Relaxed structures from a DFT study of the gas-phase reaction Hf(CH3)2Cp2 + cyclo[NHSiH2NHSiH2] → Hf(cyclo[NSiH2NHSiH2])(CH3)Cp2 + CH4; second reactant: a molecular model of a silazane ring of two Si, surface modeled: silicon nitride

They can include metastable forms and fragments. Learned potentials proposed many of the starting structures.

A free molecule (11 C, 18 H, 1 Hf, 2 N and 2 Si atoms, singlet), relaxed in ωB97X-D3(BJ):
34
pbc="F F F"
Hf -0.347 0.337 0.059
C -0.12 0.349 2.308
H 0.907 0.653 2.58
H -0.812 1.017 2.851
H -0.271 -0.67 2.706
C -2.565 -0.559 0.895
H -2.779 -0.502 1.96
C -1.925 -1.636 0.233
H -1.572 -2.551 0.708
C -1.84 -1.317 -1.146
H -1.388 -1.936 -1.92
C -2.411 -0.037 -1.333
H -2.509 0.485 -2.283
C -2.862 0.432 -0.068
H -3.361 1.381 0.125
C 1.468 2.099 -0.038
H 2.413 1.888 0.461
C 0.339 2.72 0.555
H 0.271 3.07 1.583
C -0.684 2.788 -0.418
H -1.675 3.219 -0.276
C -0.189 2.207 -1.617
H -0.725 2.121 -2.561
C 1.145 1.796 -1.384
H 1.797 1.309 -2.108
N 1.123 -1.065 -0.29
Si 1.164 -2.78 -0.047
H 0.414 -3.571 -1.065
H 0.699 -3.263 1.284
N 2.886 -2.751 -0.237
H 3.616 -3.427 -0.107
Si 2.851 -1.027 -0.401
H 3.559 -0.285 0.68
H 3.382 -0.496 -1.689
